Relaxed structures from a DFT study of these cases:
- bulk tetragonal (P4mm) KNbO3; stress-free
- bulk cubic perovskite SrMoO3; stress-free
- a shorted capacitor of tetragonal (P4mm) KNbO3 (001) between SrO-ended SrMoO3(001) electrodes; 17 cation planes thick, ending in NbO2, cubic perovskite SrMoO3 strained to fit the film, abrupt single-domain model

They can include metastable forms, forms that only their symmetry keeps from distorting, and reference structures, such as a clean host or a free molecule. Many lattices were held, and may come from another functional. Learned potentials proposed many of the starting structures, and made any amorphous part.

A periodic stack of film and electrode (8 K, 3 Mo, 9 Nb, 36 O and 4 Sr atoms), relaxed in r2SCAN+rVV10 with its third lattice vector free:
60
Lattice="3.9696 0 0 0 3.9696 0 0 0 48.1836" pbc="T T T"
K 0 0 0.025
O 1.985 0 1.939
O 0 1.985 1.939
Nb 1.985 1.985 2.086
K 0 0 4.046
O 1.985 1.985 3.958
O 1.985 0 5.99
O 0 1.985 5.99
Nb 1.985 1.985 6.122
O 1.985 1.985 8.005
K 0 0 8.083
O 1.985 0 10.035
O 0 1.985 10.035
Nb 1.985 1.985 10.141
O 1.985 1.985 12.048
K 0 0 12.105
O 1.985 0 14.074
O 0 1.985 14.074
Nb 1.985 1.985 14.131
K 0 0 16.108
O 1.985 1.985 16.088
O 1.985 0 18.107
O 0 1.985 18.107
Nb 1.985 1.985 18.094
K 0 0 20.101
O 1.985 1.985 20.131
O 1.985 0 22.145
O 0 1.985 22.145
Nb 1.985 1.985 22.063
K 0 0 24.106
O 1.985 1.985 24.177
Nb 1.985 1.985 26.068
O 1.985 0 26.196
O 0 1.985 26.196
K 0 0 28.112
O 1.985 1.985 28.234
Nb 1.985 1.985 30.118
O 1.985 0 30.31
O 0 1.985 30.31
Sr 0 0 32.159
O 1.985 1.985 32.19
O 1.985 0 34.199
O 0 1.985 34.199
Mo 1.985 1.985 34.197
Sr 0 0 36.167
O 1.985 1.985 36.187
O 1.985 0 38.159
O 0 1.985 38.159
Mo 1.985 1.985 38.159
O 1.985 1.985 40.134
Sr 0 0 40.156
O 1.985 0 42.124
O 0 1.985 42.124
Mo 1.985 1.985 42.127
O 1.985 1.985 44.133
Sr 0 0 44.166
O 1.985 0 46.014
O 0 1.985 46.014
Nb 1.985 1.985 46.211
O 1.985 1.985 48.089
